Relaxed structures: Mn7PdN2

In Mn7PdN2, one N atom in 8 was replaced by S or Cl. All runs used one cell of 40 atoms, in which the atoms and the lattice relaxed.

Mn7PdN2 (P4/mmm), spin-polarized, relaxed in r2SCAN:
{"group": "P4/mmm", "cell": {"a": 3.989, "c": 8.005}, "sites": [["Mn", "1a", 0, 0, 0], ["Mn", "1b", 0, 0, 0.5], ["Mn", "1c", 0.5, 0.5, 0], ["Mn", "4i", 0, 0.5, 0.2566], ["N", "2g", 0, 0, 0.2504], ["Pd", "1d", 0.5, 0.5, 0.5]]}

S substituting for N in Mn7PdN2 (P4/mmm), 1 in 8, spin-polarized, relaxed in r2SCAN:
{"group": "I4mm", "cell": {"a": 8.097, "c": 16.136}, "sites": [["Mn", "2a", 0, 0, 0.2539], ["Mn", "2a", 0, 0, 0.4956], ["Mn", "2a", 0, 0, 0.7428], ["Mn", "2a", 0, 0, 0.9793], ["Mn", "4b", 0, 0.5, 0.0063], ["Mn", "4b", 0, 0.5, 0.2545], ["Mn", "8c", 0.2415, 0.2415, 0.0024], ["Mn", "8d", 0, 0.2483, 0.8674], ["Mn", "8d", 0, 0.2485, 0.3737], ["Mn", "8d", 0, 0.2519, 0.6278], ["Mn", "8d", 0, 0.2672, 0.1329], ["N", "2a", 0, 0, 0.3742], ["N", "2a", 0, 0, 0.6189], ["N", "2a", 0, 0, 0.8612], ["N", "4b", 0, 0.5, 0.1313], ["N", "4b", 0, 0.5, 0.3807], ["Pd", "8c", 0.2491, 0.2491, 0.2495], ["S", "2a", 0, 0, 0.1138]]}

S substituting for N in Mn7PdN2 (P4/mmm), 1 in 8, spin-polarized, relaxed in PBEsol (doubtful):
{"group": "I4mm", "cell": {"a": 7.404, "c": 15.751}, "sites": [["Mn", "2a", 0, 0, 0.2797], ["Mn", "2a", 0, 0, 0.5092], ["Mn", "2a", 0, 0, 0.7512], ["Mn", "2a", 0, 0, 0.9934], ["Mn", "4b", 0, 0.5, 0.2463], ["Mn", "4b", 0, 0.5, 0.4956], ["Mn", "8c", 0.2467, 0.2467, 0.9987], ["Mn", "8d", 0, 0.2498, 0.6115], ["Mn", "8d", 0, 0.252, 0.3919], ["Mn", "8d", 0, 0.2521, 0.8847], ["Mn", "8d", 0, 0.2566, 0.1008], ["N", "2a", 0, 0, 0.3957], ["N", "2a", 0, 0, 0.6308], ["N", "2a", 0, 0, 0.8748], ["N", "4b", 0, 0.5, 0.1228], ["N", "4b", 0, 0.5, 0.3706], ["Pd", "8c", 0.2456, 0.2456, 0.2479], ["S", "2a", 0, 0, 0.1526]]}

Cl substituting for N in Mn7PdN2 (P4/mmm), 1 in 8, spin-polarized, relaxed in r2SCAN:
{"group": "I4mm", "cell": {"a": 8.089, "c": 16.139}, "sites": [["Cl", "2a", 0, 0, 0.1157], ["Mn", "2a", 0, 0, 0.2556], ["Mn", "2a", 0, 0, 0.4962], ["Mn", "2a", 0, 0, 0.7437], ["Mn", "2a", 0, 0, 0.9803], ["Mn", "4b", 0, 0.5, 0.0057], ["Mn", "4b", 0, 0.5, 0.2541], ["Mn", "8c", 0.2436, 0.2436, 0.0018], ["Mn", "8d", 0, 0.2486, 0.868], ["Mn", "8d", 0, 0.2487, 0.3736], ["Mn", "8d", 0, 0.2515, 0.6278], ["Mn", "8d", 0, 0.2685, 0.132], ["N", "2a", 0, 0, 0.3749], ["N", "2a", 0, 0, 0.6197], ["N", "2a", 0, 0, 0.8625], ["N", "4b", 0, 0.5, 0.1307], ["N", "4b", 0, 0.5, 0.3801], ["Pd", "8c", 0.2485, 0.2485, 0.2492]]}

Cl substituting for N in Mn7PdN2 (P4/mmm), 1 in 8, spin-polarized, relaxed in PBEsol (doubtful):
{"group": "I4mm", "cell": {"a": 7.402, "c": 15.77}, "sites": [["Cl", "2a", 0, 0, 0.1525], ["Mn", "2a", 0, 0, 0.2793], ["Mn", "2a", 0, 0, 0.5085], ["Mn", "2a", 0, 0, 0.7505], ["Mn", "2a", 0, 0, 0.9922], ["Mn", "4b", 0, 0.5, 0.2459], ["Mn", "4b", 0, 0.5, 0.4956], ["Mn", "8c", 0.2465, 0.2465, 0.9982], ["Mn", "8d", 0, 0.2499, 0.6113], ["Mn", "8d", 0, 0.2521, 0.8847], ["Mn", "8d", 0, 0.2525, 0.3922], ["Mn", "8d", 0, 0.2558, 0.1026], ["N", "2a", 0, 0, 0.3944], ["N", "2a", 0, 0, 0.6299], ["N", "2a", 0, 0, 0.8739], ["N", "4b", 0, 0.5, 0.1219], ["N", "4b", 0, 0.5, 0.3701], ["Pd", "8c", 0.2476, 0.2476, 0.2491]]}
